Relaxed surfaces of AgCd2GaSe2S2 (Cm)

Miller indices refer to the conventional cell with roughly a = 15.3 Å, b = 4.1 Å, c = 7.3 Å, beta = 116.1°. A slab's termination, or an adsorbate's site, needn't be the most stable one. Unless it was free, the lattice is the bulk crystal's, which may come from another functional.

A (010) slab (6 Ag, 12 Cd, 6 Ga, 12 S and 12 Se atoms), relaxed in r2SCAN+rVV10:
48
Lattice="7.2226 0 0 0.6853 13.4875 0 0 0 24.5156" pbc="T T F"
Se 0.851 10.529 6.482
Se 7.375 4.275 6.966
S 5.148 7.478 7.148
Cd 5.825 9.9 7.433
S 4.889 0.477 7.539
Cd 5.326 2.857 7.766
Ag 7.777 12.73 7.785
Ga 6.882 6.384 7.883
Cd 1.649 9.851 8.828
S 1.419 0.71 9.1
Cd 1.435 3.221 9.055
Se 4.11 10.941 9.107
Ga 4.224 13.423 9.244
Se 3.788 4.232 9.28
Ag 3.854 6.888 9.26
S 1.186 7.222 9.379
Se 0.576 10.855 10.981
Ag 7.163 0.015 11.056
Se 7.292 4.147 11.22
Cd 5.4 9.955 11.232
S 4.595 0.49 11.312
Cd 4.796 3.079 11.386
Ga 7.275 6.595 11.361
S 5.189 7.446 11.362
Cd 1.528 9.822 13.129
S 1.235 0.702 13.154
S 1.326 7.233 13.203
Ga 4.007 13.339 13.155
Cd 1.446 3.211 13.284
Se 4.023 10.891 13.296
Se 3.845 4.111 13.535
Ag 3.894 6.759 13.46
S 4.454 0.478 15.137
Se 7.742 10.976 15.236
Ag 7.122 0.144 15.256
Ga 7.493 6.679 15.272
Se 7.378 4.198 15.408
S 5.373 7.454 15.416
Cd 5.389 9.965 15.46
Cd 4.918 3.107 15.688
Ga 3.614 13.128 16.633
Ag 3.823 5.987 16.731
Cd 2.057 9.601 16.749
S 1.62 7.22 16.976
Cd 1.871 3.156 17.083
S 1.194 0.734 17.367
Se 4.106 11.019 17.549
Se 4.12 3.785 18.033

A (11-1) slab (3 Ag, 6 Cd, 3 Ga, 6 S and 6 Se atoms), relaxed in r2SCAN+rVV10 with the first 8 atoms held:
24
Lattice="7.7624 0 0 -3.6665 7.1945 0 0 0 22.8159" pbc="T T F"
S 3.549 5.19 10.729
Cd 5.607 3.681 10.831
S 1.637 1.149 10.899
Cd 0.045 6.921 10.954
Ga 7.735 0.046 11.92
Se 5.627 1.228 11.989
Ag 2.184 3.384 11.994
Se -0.145 4.655 12.087
S -3.413 6.765 7.24
S 2.335 3.576 7.406
Cd -1.444 5.464 7.777
Cd 4.188 2.112 7.914
Se -1.256 3.028 8.435
Ga 2.928 5.497 8.429
Se 0.763 6.741 8.361
Ag 1.054 1.64 8.496
S -3.058 6.8 14.108
S 2.839 2.881 14.424
Cd -0.724 5.311 14.544
Cd 4.957 1.353 14.627
Ga 0.913 1.825 14.702
Ag 2.566 5.318 14.921
Se -0.893 2.849 15.708
Se 0.749 6.599 16.175

A (31-3) slab (6 Ag, 12 Cd, 6 Ga, 12 S and 12 Se atoms), relaxed in r2SCAN+rVV10 with the first 16 atoms held:
48
Lattice="9.6436 0 0 0.4441 9.887 0 0 0 25.1312" pbc="T T F"
S 3.804 2.713 11.334
Ga 5.071 4.784 11.36
Cd 5.46 0.777 11.513
Se 3.375 6.502 11.481
Ag 0.603 9.472 11.491
S 8.957 7.279 11.633
Se 7.928 1.458 11.653
Cd 0.984 5.399 11.73
S 6.351 5.083 13.401
Ga 7.618 7.153 13.427
Se 5.921 8.871 13.548
Ag 2.705 1.954 13.558
Cd 8.007 3.147 13.58
Se 0.831 3.827 13.72
S 1.86 9.648 13.7
Cd 3.53 7.768 13.797
Se 3.482 6.956 6.807
Se 8.143 1.683 7.276
S 3.659 2.424 7.394
S 9.065 7.763 7.619
Ag 4.38 4.781 7.747
Cd 5.661 1.071 7.844
Cd 1.309 6.153 7.79
Ga 9.738 9.752 8.217
Cd 3.624 8 9.166
Ga 2.573 2.375 9.337
Se 0.843 4.093 9.369
S 1.518 0.218 9.464
S 6.281 4.834 9.485
Ag 7.604 6.939 9.532
Se 5.938 9.033 9.506
Cd 8.034 3.02 9.607
Ga 10.031 9.423 15.375
S 8.822 7.406 15.454
Se 7.989 1.354 15.604
S 4.079 2.145 15.67
Cd 0.949 5.534 15.699
Ag 5.579 4.507 15.765
Se 3.431 6.263 15.877
Cd 5.679 0.128 16.009
Ga 2.178 1.944 16.741
S 1.632 9.852 17.325
Cd 3.664 8.326 17.394
Cd 8.353 3.216 17.523
Se 1.187 3.778 17.812
Ag 6.416 6.55 17.933
S 6.268 4.191 18.098
Se 5.92 8.968 18.349

A (001) slab (2 Ag, 4 Cd, 2 Ga, 4 S and 4 Se atoms), relaxed in r2SCAN+rVV10 with the first 6 atoms held:
16
Lattice="4.0463 0 0 2.0231 7.4942 0 0 0 26.6319" pbc="T T F"
S 4.046 1.659 11.525
Se 4.046 5.485 12.591
Cd 2.023 7.022 12.932
Ag 4.046 3.073 13.699
S 2.023 3.093 15.249
Se 2.023 7 15.645
Ag 4.046 1.231 8.047
S 2.023 0.002 8.787
Se 2.023 3.714 8.914
Cd 4.046 5.144 10.014
Ga 2.023 1.736 10.258
Cd 2.023 0.922 16.652
Ga 2.023 4.824 16.66
S 4.046 4.892 17.942
Cd 4.046 2.621 18.902
Se 2.023 1.111 19.258
